Relaxed surfaces of AgBiW2O8 (C2/m)

Miller indices refer to the conventional cell with roughly a = 10.3 Å, b = 11.2 Å, c = 7.4 Å, beta = 127.6°. A slab's termination, or an adsorbate's site, needn't be the most stable one. Unless it was free, the lattice is the bulk crystal's, which may come from another functional.

A (11-1) slab (4 Ag, 4 Bi, 32 O and 8 W atoms), relaxed in r2SCAN+rVV10:
48
Lattice="7.4363 0 0 -3.6085 7.0609 0 0 0 25.9114" pbc="T T F"
O 4.658 2.206 7.435
O 1.951 1.384 7.529
O 3.531 4.556 7.801
W 3.12 2.678 8.119
Ag -0.561 2.387 8.182
O 1.343 3.831 8.201
Bi -2.095 6.342 8.169
O 3.172 6.969 8.207
O 0.421 6.402 8.32
W 1.965 5.588 8.623
O -1.467 4.379 9.651
O 3.311 2.4 9.857
O 1.372 0.08 10.169
O 2.183 5.466 10.38
Ag 4.693 0.486 11.011
O 0.547 3.299 11.265
W -1.083 4.02 11.346
O 5.322 2.567 11.758
Bi 2.759 3.557 11.835
O -0.412 5.853 11.911
O 4.652 5.105 11.963
W -2.356 6.934 11.957
O 7.092 0.47 12.403
O 2.321 1.366 12.398
O -0.904 4.045 13.513
O 1.761 4.94 13.508
O 4.2 0.306 13.948
W 0.164 5.538 13.955
O -1.78 6.618 14.001
Bi 6.094 1.854 14.076
O 3.531 2.843 14.153
W 2.5 1.391 14.565
O 0.87 2.111 14.646
Ag 4.16 4.924 14.9
O 3.061 7.005 15.531
O 0.044 5.331 15.743
O 5.542 3.01 16.054
O 2.883 1.031 16.261
W 3.279 6.883 17.289
O -2.613 6.069 17.591
O 0.073 1.579 17.711
Ag 1.978 3.024 17.729
O 2.072 5.502 17.705
Bi -0.097 6.129 17.743
W 5.733 2.732 17.793
O 5.322 0.855 18.111
O -0.535 4.026 18.382
O 4.195 3.205 18.476

A (11-1) slab (4 Ag, 4 Bi, 32 O and 8 W atoms), relaxed in r2SCAN+rVV10 with the first 20 atoms held:
48
Lattice="7.4363 0 0 -3.6085 7.0609 0 0 0 27.3327" pbc="T T F"
W 3.21 2.828 11.635
O 3.626 4.679 11.632
O 1.283 3.877 11.764
O 6.568 0.152 11.942
Bi -1.936 6.154 11.916
W 1.933 5.755 12.257
O 0.29 6.457 12.449
Ag -0.225 2.233 12.591
O 3.215 2.52 13.381
O -1.504 4.411 13.367
O 1.211 0.185 13.952
O 2.322 5.355 13.965
Ag 4.651 0.472 14.742
O 0.528 3.309 14.884
W -1.115 4.012 15.075
O 5.295 2.553 15.391
Bi 2.754 3.612 15.417
O -0.466 5.889 15.569
O 4.628 5.088 15.7
W -2.392 6.938 15.698
O 1.568 1.631 7.289
O 0.566 4.673 7.969
O 3.617 0.776 8.918
W 1.871 1.348 8.938
Ag 4.15 4.776 9.029
O -2.702 6.907 9.333
O 2.546 3.253 9.546
Bi 5.667 0.831 9.579
O 0.201 2.395 9.577
W 0.612 4.243 9.616
O 1.67 5.81 10.185
O -0.977 4.777 10.274
O 4.832 2.229 11.063
O 2.154 1.379 11.199
O 2.272 1.327 16.134
O 7.031 0.476 16.27
O -0.852 3.956 17.147
O 1.795 4.989 17.058
W 0.206 5.523 17.717
O 4.226 0.31 17.756
Bi 6.195 1.874 17.754
O -1.728 6.513 17.787
O 3.52 2.859 18
Ag 4.104 4.991 18.304
W 2.556 1.357 18.395
O 0.809 1.929 18.414
O 0.252 5.093 19.364
O 2.859 1.074 20.044

A (11-1) slab (6 Ag, 6 Bi, 48 O and 12 W atoms), relaxed in r2SCAN+rVV10 with the first 32 atoms held:
72
Lattice="7.4363 0 0 -3.6085 7.0609 0 0 0 31.9086" pbc="T T F"
O 4.628 5.088 11.991
W -2.392 6.938 11.988
O 7.064 0.433 12.544
O 2.269 1.383 12.461
O 1.789 4.977 13.367
O -0.853 4.027 13.451
O 4.225 0.323 13.92
W 0.2 5.533 13.923
O -1.726 6.582 14.052
Bi 6.098 1.799 14.204
O 3.558 2.857 14.23
W 2.532 1.399 14.545
O 0.889 2.101 14.737
Ag 4.201 4.938 14.879
O 6.53 0.055 15.655
O 0.205 5.225 15.669
O 5.637 2.89 16.24
O 2.921 0.999 16.253
Ag 1.641 3.177 17.03
O -2.482 6.014 17.172
W 3.311 6.717 17.363
O 2.285 5.258 17.679
Bi -0.256 6.317 17.705
O 0.133 1.534 17.857
O 5.227 0.732 17.988
W 5.643 2.582 17.986
O 4.054 3.139 18.541
O -0.741 4.088 18.458
O 2.387 0.621 19.365
O 3.574 6.733 19.448
W 0.798 1.177 19.92
O 1.215 3.028 19.918
O 4.629 2.211 7.396
O 1.92 1.387 7.509
O 3.499 4.567 7.771
W 3.089 2.68 8.08
Ag -0.602 2.409 8.17
O 1.31 3.843 8.17
Bi -2.144 6.341 8.205
O 3.124 6.978 8.193
O 0.385 6.407 8.35
W 1.933 5.59 8.609
O -1.531 4.428 9.651
O 3.278 2.396 9.816
O 1.247 0.127 10.21
O 2.2 5.448 10.366
Ag 4.685 0.474 11.055
O 0.537 3.322 11.187
W -1.104 4.012 11.337
O 5.315 2.558 11.706
Bi 2.742 3.597 11.761
O -0.473 5.898 11.866
O -1.12 2.217 20.043
Bi 3.101 4.518 20.147
O 0.528 5.558 20.203
W -0.489 4.104 20.571
O -2.131 4.793 20.722
Ag 4.766 0.58 20.854
O 3.643 2.667 21.542
O 0.768 0.927 21.698
O 2.565 5.72 22.093
O -0.062 3.688 22.257
W 3.91 2.525 23.299
O 5.458 1.708 23.558
O 2.719 1.137 23.715
Bi 0.551 1.775 23.704
O 4.533 4.272 23.739
Ag -0.991 5.706 23.739
W 2.754 5.436 23.829
O 2.344 3.548 24.137
O 3.923 6.729 24.4
O 1.214 5.904 24.513
